Relaxed structures: P63/mmc AuSn(0001) on P63/mmc Ti2AlC(0001)

7 cells of AuSn(0001) on 13 of Ti2AlC(0001), with [41-50] along [7-5-20]; the film is strained by −4.0% and −4.0% in the plane and +5.8% along its normal. The learned potential PET-MAD placed the film on the substrate, for up to three pairs of terminations. DFT then relaxed up to 6 Å on each side of the interface, with the rest of the substrate held and the rest of the film rigid, and the same atoms of each slab alone.

The interface (26 Al, 35 Au, 26 C, 35 Sn and 52 Ti atoms), relaxed in r2SCAN+rVV10:
174
Lattice="-3.052 10.5724 0 -7.63 -7.9293 0 0 0 40.32" pbc="T T F"
Al -7.624 -6.169 6.964
Al -6.098 -3.526 6.964
Al -7.624 -0.883 6.964
Al -4.572 -0.883 6.964
Al -1.52 -0.883 6.964
Al -9.15 1.76 6.964
Al -6.098 1.76 6.964
Al -3.046 1.76 6.964
Al -7.624 4.403 6.964
Al -4.572 4.403 6.964
Al -1.52 4.403 6.964
Al -6.098 7.046 6.964
Al -3.046 7.046 6.964
Ti -7.629 -4.406 9.197
Ti -4.577 -4.406 9.197
Ti -9.155 -1.762 9.197
Ti -6.103 -1.763 9.197
Ti -3.051 -1.762 9.197
Ti -7.629 0.881 9.197
Ti -4.577 0.881 9.197
Ti -1.525 0.881 9.197
Ti -9.155 3.524 9.197
Ti -6.103 3.524 9.197
Ti -3.051 3.524 9.197
Ti -4.577 6.167 9.197
Ti -3.051 8.81 9.197
C -6.103 -5.287 10.36
C -7.629 -2.644 10.36
C -4.577 -2.644 10.36
C -9.155 -0.001 10.36
C -6.103 -0.001 10.36
C -3.051 -0.001 10.36
C -7.629 2.642 10.36
C -4.577 2.642 10.36
C -1.525 2.642 10.36
C -6.103 5.285 10.36
C -3.051 5.285 10.36
C -4.577 7.929 10.36
C -3.051 10.572 10.36
Ti -7.629 -6.168 11.506
Ti -6.103 -3.525 11.506
Ti -7.629 -0.882 11.506
Ti -4.577 -0.881 11.506
Ti -1.525 -0.881 11.506
Ti -9.155 1.762 11.506
Ti -6.103 1.762 11.506
Ti -3.051 1.762 11.506
Ti -7.629 4.405 11.506
Ti -4.577 4.405 11.506
Ti -1.525 4.405 11.506
Ti -6.103 7.048 11.506
Ti -3.051 7.048 11.506
Al -7.63 -4.405 13.755
Al -4.578 -4.405 13.755
Al -9.156 -1.762 13.755
Al -6.104 -1.762 13.755
Al -3.052 -1.762 13.755
Al -7.63 0.881 13.755
Al -4.578 0.881 13.755
Al -1.526 0.881 13.755
Al -9.156 3.524 13.755
Al -6.104 3.524 13.755
Al -3.052 3.524 13.755
Al -4.578 6.167 13.755
Al -3.052 8.81 13.755
Ti -7.638 -6.162 16.035
Ti -6.105 -3.52 16.006
Ti -7.636 -0.872 16.014
Ti -4.58 -0.868 16.011
Ti -1.526 -0.867 16.025
Ti -9.164 1.773 16.027
Ti -6.117 1.761 16.01
Ti -3.049 1.758 16.024
Ti -7.639 4.413 16.011
Ti -4.58 4.404 16.006
Ti -1.529 4.398 16.007
Ti -6.108 7.055 15.996
Ti -3.052 7.052 16.004
C -6.106 5.287 17.149
C -6.101 -5.275 17.175
C -7.633 -2.645 17.16
C -4.577 -2.642 17.161
C -9.165 0.006 17.18
C -6.115 0.009 17.18
C -3.047 0.009 17.192
C -0.004 0.016 17.201
C -7.64 2.65 17.186
C -4.584 2.65 17.164
C -1.534 2.642 17.2
C -3.066 5.283 17.154
C -4.585 7.926 17.16
Ti -7.616 -4.385 18.308
Ti -4.555 -4.398 18.295
Ti -9.164 -1.784 18.279
Ti -6.106 -1.761 18.296
Ti -3.065 -1.758 18.29
Ti -7.65 0.878 18.342
Ti -4.593 0.891 18.302
Ti -9.151 3.542 18.321
Ti -6.116 3.511 18.27
Ti -3.039 3.53 18.291
Ti -4.602 6.184 18.268
Ti -3.065 8.808 18.297
Ti -1.528 0.883 18.364
Au -5.99 -3.631 20.415
Au -4.588 -0.885 20.383
Au -9.372 1.872 20.41
Au -6.039 1.905 20.441
Au -1.6 4.352 20.419
Au -7.645 -0.98 20.483
Au -5.911 7.078 20.528
Sn -3.023 6.89 20.623
Sn -7.522 -5.993 20.943
Sn -1.625 -0.86 20.856
Sn -3.235 1.89 20.877
Sn -7.019 4.573 20.927
Sn -7.858 0.961 22.499
Sn -5.98 -1.817 22.595
Au -9.248 -1.994 22.805
Au -1.739 3.076 22.948
Au -5.254 -4.555 22.97
Au -3.497 -0.387 22.956
Au -10.284 2.504 22.986
Au -4.418 6.788 22.973
Au -5.918 2.975 23.058
Sn -3.934 4.304 24.393
Sn -3.405 -2.945 24.511
Sn -7.558 -3.321 24.594
Sn -9.912 0.038 24.615
Sn -5.776 0.447 24.611
Sn -1.64 0.838 24.574
Sn -8.189 3.816 24.578
Au -5.357 -4.327 25.999
Au -7.755 -0.928 25.999
Au -3.613 -0.551 25.999
Au -10.153 2.47 25.999
Au -6.011 2.847 25.999
Au -1.869 3.225 25.999
Au -4.267 6.623 25.999
Sn -7.319 -5.711 27.475
Sn -5.575 -1.935 27.475
Sn -7.973 1.463 27.475
Sn -3.831 1.84 27.475
Sn -6.229 5.239 27.475
Sn -2.087 5.616 27.475
Sn -4.485 9.015 27.475
Au -5.358 -4.328 28.952
Au -7.756 -0.929 28.952
Au -3.614 -0.552 28.952
Au -10.154 2.469 28.952
Au -6.012 2.846 28.952
Au -1.87 3.224 28.952
Au -4.268 6.622 28.952
Sn -7.537 -3.321 30.447
Sn -3.395 -2.943 30.447
Sn -9.935 0.077 30.447
Sn -5.793 0.455 30.447
Sn -1.651 0.833 30.447
Sn -8.191 3.853 30.447
Sn -4.049 4.231 30.447
Au -5.358 -4.329 31.976
Au -7.756 -0.931 31.976
Au -3.614 -0.553 31.976
Au -10.154 2.467 31.976
Au -6.012 2.845 31.976
Au -1.87 3.223 31.976
Au -4.268 6.621 31.976
Sn -7.32 -5.714 33.372
Sn -5.576 -1.938 33.372
Sn -7.974 1.46 33.372
Sn -3.832 1.838 33.372
Sn -6.23 5.236 33.372
Sn -2.088 5.613 33.372
Sn -4.486 9.012 33.372

The strained slab of P63/mmc AuSn(0001) alone (35 Au and 35 Sn atoms), relaxed in r2SCAN+rVV10:
70
Lattice="-3.052 10.5724 0 -7.63 -7.9293 0 0 0 26.88" pbc="T T F"
Sn -3.032 1.851 6.484
Au -6.514 -2.794 6.791
Sn -3.387 5.629 7.132
Au -4.619 -0.625 7.401
Au -7.543 -0.268 7.422
Au -5.619 1.994 7.354
Au -1.362 3.865 7.356
Sn -1.805 -0.903 7.472
Sn -6.428 -5.413 7.598
Sn -8.417 2.268 7.931
Au -2.693 8.1 8.002
Sn -6.248 4.854 8.252
Au -1.112 1.479 8.764
Au -3.35 -2.66 8.865
Au -9.082 -2.043 9.339
Sn -6.189 -1.828 9.312
Au -3.82 1.425 9.499
Au -4.329 6.154 9.874
Au -5.534 -4.472 9.992
Au -10.337 2.132 10.027
Au -6.379 2.595 9.982
Sn -4.039 3.751 11.181
Sn -2.335 7.664 11.344
Sn -7.864 -3.493 11.351
Sn -5.827 0.207 11.423
Sn -1.89 0.705 11.38
Sn -8.389 3.699 11.355
Sn -3.428 -3.109 11.537
Au -5.454 -4.514 12.863
Au -7.852 -1.116 12.863
Au -3.71 -0.738 12.863
Au -10.25 2.282 12.863
Au -6.108 2.66 12.863
Au -1.966 3.038 12.863
Au -4.364 6.436 12.863
Sn -7.416 -5.899 14.34
Sn -5.672 -2.123 14.34
Sn -8.07 1.276 14.34
Sn -3.928 1.653 14.34
Sn -6.326 5.051 14.34
Sn -2.184 5.429 14.34
Sn -4.582 8.827 14.34
Au -5.455 -4.515 15.816
Au -7.853 -1.117 15.816
Au -3.711 -0.739 15.816
Au -10.252 2.281 15.816
Au -6.109 2.659 15.816
Au -1.968 3.037 15.816
Au -4.365 6.435 15.816
Sn -7.634 -3.508 17.312
Sn -3.492 -3.131 17.312
Sn -5.89 0.268 17.312
Sn -1.748 0.645 17.312
Sn -8.288 3.666 17.312
Sn -4.146 4.044 17.312
Sn -2.402 7.819 17.312
Au -5.456 -4.516 18.841
Au -7.854 -1.118 18.841
Au -3.712 -0.741 18.841
Au -10.252 2.28 18.841
Au -6.11 2.658 18.841
Au -1.968 3.035 18.841
Au -4.366 6.434 18.841
Sn -7.417 -5.901 20.236
Sn -5.674 -2.126 20.236
Sn -8.072 1.273 20.236
Sn -3.929 1.65 20.236
Sn -6.327 5.049 20.236
Sn -2.186 5.426 20.236
Sn -4.583 8.824 20.236

The interface (26 Al, 35 Au, 26 C, 35 Sn and 52 Ti atoms), relaxed in r2SCAN+rVV10:
174
Lattice="-3.052 10.5724 0 -7.63 -7.9293 0 0 0 40.32" pbc="T T F"
Al -7.624 -6.169 6.764
Al -6.098 -3.526 6.764
Al -7.624 -0.883 6.764
Al -4.572 -0.883 6.764
Al -1.52 -0.883 6.764
Al -9.15 1.76 6.764
Al -6.098 1.76 6.764
Al -3.046 1.76 6.764
Al -7.624 4.403 6.764
Al -4.572 4.403 6.764
Al -1.52 4.403 6.764
Al -6.098 7.046 6.764
Al -3.046 7.046 6.764
Ti -7.629 -4.406 8.996
Ti -4.577 -4.406 8.996
Ti -9.155 -1.762 8.996
Ti -6.103 -1.763 8.996
Ti -3.051 -1.762 8.996
Ti -7.629 0.881 8.996
Ti -4.577 0.881 8.996
Ti -1.525 0.881 8.996
Ti -9.155 3.524 8.996
Ti -6.103 3.524 8.996
Ti -3.051 3.524 8.996
Ti -4.577 6.167 8.996
Ti -3.051 8.81 8.996
C -6.103 -5.287 10.16
C -7.629 -2.644 10.16
C -4.577 -2.644 10.16
C -9.155 -0.001 10.16
C -6.103 -0.001 10.16
C -3.051 -0.001 10.16
C -7.629 2.642 10.16
C -4.577 2.642 10.16
C -1.525 2.642 10.16
C -6.103 5.285 10.16
C -3.051 5.285 10.16
C -4.577 7.929 10.16
C -3.051 10.572 10.16
Ti -7.629 -6.168 11.306
Ti -6.103 -3.525 11.306
Ti -7.629 -0.882 11.306
Ti -4.577 -0.881 11.306
Ti -1.525 -0.881 11.306
Ti -9.155 1.762 11.306
Ti -6.103 1.762 11.306
Ti -3.051 1.762 11.306
Ti -7.629 4.405 11.306
Ti -4.577 4.405 11.306
Ti -1.525 4.405 11.306
Ti -6.103 7.048 11.306
Ti -3.051 7.048 11.306
Al -7.63 -4.405 13.555
Al -4.578 -4.405 13.555
Al -9.156 -1.762 13.555
Al -6.104 -1.762 13.555
Al -3.052 -1.762 13.555
Al -7.63 0.881 13.555
Al -4.578 0.881 13.555
Al -1.526 0.881 13.555
Al -9.156 3.524 13.555
Al -6.104 3.524 13.555
Al -3.052 3.524 13.555
Al -4.578 6.167 13.555
Al -3.052 8.81 13.555
Ti -7.632 -6.162 15.821
Ti -6.12 -3.509 15.81
Ti -7.629 -0.871 15.83
Ti -4.589 -0.858 15.807
Ti -1.514 -0.875 15.797
Ti -9.151 1.76 15.831
Ti -6.11 1.767 15.848
Ti -3.059 1.77 15.825
Ti -7.641 4.402 15.819
Ti -4.598 4.397 15.817
Ti -1.535 4.41 15.818
Ti -6.114 7.045 15.796
Ti -3.052 7.048 15.799
C -4.579 -2.628 16.942
C -4.582 7.912 16.938
C -6.114 -5.264 16.974
C -7.642 -2.631 16.985
C -9.159 -0.003 16.981
C -6.108 0.015 17.001
C -3.046 0.011 16.963
C -10.664 2.633 16.98
C -7.635 2.644 17
C -4.592 2.641 17.003
C -1.533 2.646 16.986
C -6.134 5.294 16.965
C -3.076 5.292 16.963
Ti -3.024 -1.741 18.027
Ti -7.648 -4.389 18.105
Ti -4.61 -4.368 18.078
Ti -9.191 -1.762 18.091
Ti -6.08 -1.749 18.093
Ti -4.563 0.868 18.135
Ti -1.495 0.853 18.086
Ti -9.146 3.543 18.102
Ti -3.074 3.546 18.096
Ti -6.124 3.559 18.134
Ti -4.604 6.141 18.069
Ti -3.08 8.771 18.089
Ti -7.648 0.876 18.15
Au -1.639 -1.085 20.349
Au -7.48 -5.973 20.352
Au -6.075 -3.542 20.365
Sn -7.673 -1.2 20.43
Sn -2.648 1.921 20.398
Au -4.591 4.419 20.397
Au -1.546 4.429 20.387
Sn -4.371 -1.396 20.453
Sn -6.056 1.916 20.502
Sn -9.613 1.995 20.453
Sn -3.373 6.916 20.519
Sn -7.45 4.78 20.579
Au -4.197 0.749 22.166
Au -7.94 0.783 22.198
Sn -7.696 -4.359 22.997
Sn -1.692 -0.311 23.15
Sn -8.332 3.328 23.133
Sn -4.205 3.489 23.122
Sn -6.571 6.565 23.151
Sn -2.514 7.006 23.33
Sn -6.004 -0.746 23.48
Au -7.545 -6.684 24.571
Au -5.753 -3.149 24.598
Au -2.126 4.566 24.571
Au -6.323 4.238 24.735
Au -4.687 7.993 24.67
Au -3.932 0.844 24.817
Au -8.155 0.469 24.852
Sn -5.495 -5.354 26.184
Sn -7.893 -1.956 26.184
Sn -3.751 -1.578 26.184
Sn -10.291 1.442 26.184
Sn -6.149 1.82 26.184
Sn -2.007 2.197 26.184
Sn -4.405 5.596 26.184
Au -7.457 -6.739 27.661
Au -5.713 -2.963 27.661
Au -8.111 0.435 27.661
Au -3.969 0.813 27.661
Au -6.367 4.211 27.661
Au -2.225 4.589 27.661
Au -4.623 7.987 27.661
Sn -7.67 -4.344 29.138
Sn -5.926 -0.568 29.138
Sn -1.784 -0.191 29.138
Sn -8.324 2.83 29.138
Sn -4.182 3.208 29.138
Sn -6.58 6.606 29.138
Sn -2.438 6.983 29.138
Au -7.453 -6.734 30.608
Au -5.709 -2.959 30.608
Au -8.107 0.44 30.608
Au -3.965 0.817 30.608
Au -6.363 4.216 30.608
Au -2.221 4.593 30.608
Au -4.619 7.992 30.608
Sn -5.494 -5.351 32.257
Sn -7.892 -1.953 32.257
Sn -3.75 -1.575 32.257
Sn -10.29 1.445 32.257
Sn -6.148 1.823 32.257
Sn -2.006 2.2 32.257
Sn -4.404 5.599 32.257
Au -7.455 -6.735 33.577
Au -5.711 -2.959 33.577
Au -8.109 0.439 33.577
Au -3.967 0.817 33.577
Au -6.365 4.215 33.577
Au -2.223 4.592 33.577
Au -4.621 7.991 33.577

The strained slab of P63/mmc AuSn(0001) alone (35 Au and 35 Sn atoms), relaxed in r2SCAN+rVV10:
70
Lattice="-3.052 10.5724 0 -7.63 -7.9293 0 0 0 26.88" pbc="T T F"
Sn -5.553 -5.333 6.883
Sn -7.951 -1.934 6.883
Sn -3.809 -1.557 6.883
Sn -6.207 1.842 6.883
Sn -2.065 2.219 6.883
Sn -4.463 5.617 6.883
Sn -2.719 9.393 6.883
Au -7.512 -6.712 8.27
Au -5.768 -2.937 8.27
Au -8.166 0.462 8.27
Au -4.024 0.839 8.27
Au -6.422 4.238 8.27
Au -2.28 4.615 8.27
Au -4.678 8.013 8.27
Sn -7.727 -4.294 9.716
Sn -5.983 -0.518 9.716
Sn -1.841 -0.14 9.716
Sn -8.381 2.881 9.716
Sn -4.239 3.258 9.716
Sn -6.637 6.656 9.716
Sn -2.495 7.034 9.716
Au -7.497 -6.679 11.239
Au -5.753 -2.904 11.239
Au -8.151 0.495 11.239
Au -4.009 0.872 11.239
Au -6.407 4.271 11.239
Au -2.265 4.648 11.239
Au -4.663 8.046 11.239
Sn -5.524 -5.315 12.695
Sn -7.922 -1.917 12.695
Sn -3.78 -1.539 12.695
Sn -10.32 1.481 12.695
Sn -6.178 1.859 12.695
Sn -2.036 2.237 12.695
Sn -4.434 5.635 12.695
Au -7.486 -6.7 14.172
Au -5.742 -2.924 14.172
Au -8.14 0.475 14.172
Au -3.998 0.852 14.172
Au -6.396 4.25 14.172
Au -2.254 4.628 14.172
Au -4.652 8.026 14.172
Sn -7.699 -4.305 15.649
Sn -5.955 -0.529 15.649
Sn -1.813 -0.151 15.649
Sn -8.353 2.869 15.649
Sn -4.211 3.247 15.649
Sn -6.609 6.645 15.649
Sn -2.467 7.023 15.649
Au -7.482 -6.695 17.119
Au -5.738 -2.919 17.119
Au -8.136 0.479 17.119
Au -3.994 0.857 17.119
Au -6.392 4.255 17.119
Au -2.25 4.633 17.119
Au -4.648 8.031 17.119
Sn -5.523 -5.312 18.767
Sn -7.921 -1.914 18.767
Sn -3.779 -1.536 18.767
Sn -10.319 1.484 18.767
Sn -6.177 1.862 18.767
Sn -2.035 2.24 18.767
Sn -4.433 5.638 18.767
Au -7.484 -6.696 20.088
Au -5.74 -2.92 20.088
Au -8.138 0.478 20.088
Au -3.996 0.856 20.088
Au -6.394 4.254 20.088
Au -2.252 4.632 20.088
Au -4.65 8.03 20.088

The interface (26 Al, 35 Au, 26 C, 35 Sn and 52 Ti atoms), relaxed in r2SCAN+rVV10:
174
Lattice="-3.052 10.5724 0 -7.63 -7.9293 0 0 0 40.32" pbc="T T F"
Ti -7.629 -6.17 6.933
Ti -6.103 -3.527 6.933
Ti -7.629 -0.884 6.933
Ti -4.577 -0.884 6.933
Ti -1.525 -0.883 6.933
Ti -9.155 1.76 6.933
Ti -6.103 1.76 6.933
Ti -3.051 1.76 6.933
Ti -7.629 4.403 6.933
Ti -4.577 4.403 6.933
Ti -1.525 4.403 6.933
Ti -6.103 7.046 6.933
Ti -3.051 7.046 6.933
C -6.102 -5.289 8.083
C -7.628 -2.646 8.083
C -4.576 -2.646 8.083
C -9.154 -0.003 8.083
C -6.102 -0.003 8.083
C -3.05 -0.003 8.083
C -10.68 2.64 8.083
C -7.628 2.64 8.083
C -4.576 2.64 8.083
C -1.524 2.64 8.083
C -6.102 5.283 8.083
C -3.05 5.283 8.083
C -4.576 7.926 8.083
Ti -7.627 -4.408 9.231
Ti -4.575 -4.408 9.231
Ti -9.153 -1.765 9.231
Ti -6.101 -1.765 9.231
Ti -3.049 -1.765 9.231
Ti -7.627 0.878 9.231
Ti -4.575 0.878 9.231
Ti -1.523 0.878 9.231
Ti -9.153 3.522 9.231
Ti -6.101 3.522 9.231
Ti -3.049 3.522 9.231
Ti -4.575 6.165 9.231
Ti -3.049 8.808 9.231
Al -7.63 -6.167 11.49
Al -6.104 -3.524 11.49
Al -7.63 -0.881 11.49
Al -4.578 -0.881 11.49
Al -1.526 -0.881 11.49
Al -9.156 1.762 11.49
Al -6.104 1.762 11.49
Al -3.052 1.762 11.49
Al -7.63 4.405 11.49
Al -4.578 4.405 11.49
Al -1.526 4.405 11.49
Al -6.104 7.048 11.49
Al -3.052 7.048 11.49
Ti -7.627 -4.405 13.763
Ti -4.583 -4.411 13.77
Ti -9.157 -1.764 13.758
Ti -6.101 -1.766 13.758
Ti -3.06 -1.765 13.763
Ti -7.627 0.883 13.771
Ti -4.576 0.879 13.766
Ti -1.531 0.881 13.766
Ti -9.151 3.522 13.774
Ti -6.11 3.516 13.775
Ti -3.054 3.527 13.764
Ti -4.584 6.16 13.766
Ti -3.056 8.807 13.76
C -6.094 -5.284 14.916
C -7.628 -2.648 14.899
C -4.585 -2.639 14.909
C -9.152 -0.005 14.898
C -6.094 -0.004 14.906
C -3.057 -0.002 14.912
C -0.001 0.001 14.898
C -7.632 2.64 14.931
C -4.577 2.64 14.905
C -1.527 2.653 14.903
C -6.112 5.274 14.914
C -3.047 5.288 14.906
C -4.587 7.926 14.896
Ti -7.63 -6.153 16.049
Ti -7.616 -0.893 16.039
Ti -6.105 -3.512 16.069
Ti -4.58 -0.883 16.075
Ti -1.526 -0.883 16.054
Ti -9.17 1.74 16.062
Ti -6.093 1.749 16.078
Ti -3.048 1.77 16.066
Ti -7.631 4.403 16.093
Ti -4.571 4.401 16.065
Ti -1.518 4.417 16.062
Ti -6.12 7.043 16.051
Ti -3.057 7.06 16.052
Al -9.393 3.362 18.233
Al -4.521 6.125 18.229
Al -7.59 -4.534 18.316
Al -2.884 -1.841 18.262
Al -9.262 -1.553 18.256
Al -1.573 0.847 18.275
Al -7.65 1.032 18.309
Al -4.534 1.006 18.288
Al -5.912 3.459 18.275
Al -3.104 3.47 18.275
Al -4.464 -4.35 18.362
Al -6.236 -1.655 18.39
Al -3.166 8.83 18.419
Au -7.67 4.109 19.91
Au -4.401 -0.8 20.017
Au -1.582 4.484 20.002
Au -6.076 -3.516 20.204
Au -7.988 -0.567 20.237
Au -0.119 0.347 20.304
Au -4.852 7.51 20.272
Sn -4.472 2.78 20.866
Sn -8.493 1.94 21.519
Sn -2.771 6.31 21.726
Sn -7.905 -5.136 21.781
Sn -2.186 -0.733 21.772
Sn -6.808 5.957 21.754
Sn -6.047 -1.265 22.166
Au -4.24 0.772 22.742
Au -6.468 3.361 22.758
Au -2.647 3.749 22.83
Au -7.613 -7.549 23.144
Au -5.939 -3.787 23.185
Au -8.423 -0.319 23.155
Au -4.935 7.409 23.158
Sn -8.212 -2.793 24.515
Sn -6.35 1.132 24.541
Sn -8.645 4.384 24.49
Sn -4.664 4.818 24.459
Sn -4.027 -2.221 24.603
Sn -2.251 1.491 24.558
Sn -2.891 8.616 24.621
Au -7.686 -7.479 26.024
Au -5.942 -3.703 26.024
Au -8.34 -0.305 26.024
Au -4.198 0.073 26.024
Au -6.596 3.471 26.024
Au -2.454 3.849 26.024
Au -4.852 7.247 26.024
Sn -7.904 -5.087 27.501
Sn -6.16 -1.312 27.501
Sn -2.018 -0.934 27.501
Sn -8.558 2.087 27.501
Sn -4.416 2.464 27.501
Sn -6.814 5.863 27.501
Sn -2.672 6.24 27.501
Au -7.687 -7.48 28.977
Au -5.943 -3.704 28.977
Au -8.341 -0.306 28.977
Au -4.199 0.072 28.977
Au -6.597 3.47 28.977
Au -2.455 3.848 28.977
Au -4.853 7.246 28.977
Sn -8.122 -2.697 30.473
Sn -3.98 -2.32 30.473
Sn -6.378 1.079 30.473
Sn -2.236 1.456 30.473
Sn -8.776 4.477 30.473
Sn -4.634 4.855 30.473
Sn -2.89 8.631 30.473
Au -7.688 -7.481 32.002
Au -5.944 -3.705 32.002
Au -8.342 -0.307 32.002
Au -4.2 0.071 32.002
Au -6.598 3.469 32.002
Au -2.456 3.846 32.002
Au -4.854 7.245 32.002
Sn -7.905 -5.09 33.397
Sn -6.161 -1.315 33.397
Sn -2.019 -0.937 33.397
Sn -8.559 2.084 33.397
Sn -4.417 2.461 33.397
Sn -6.815 5.86 33.397
Sn -2.673 6.237 33.397
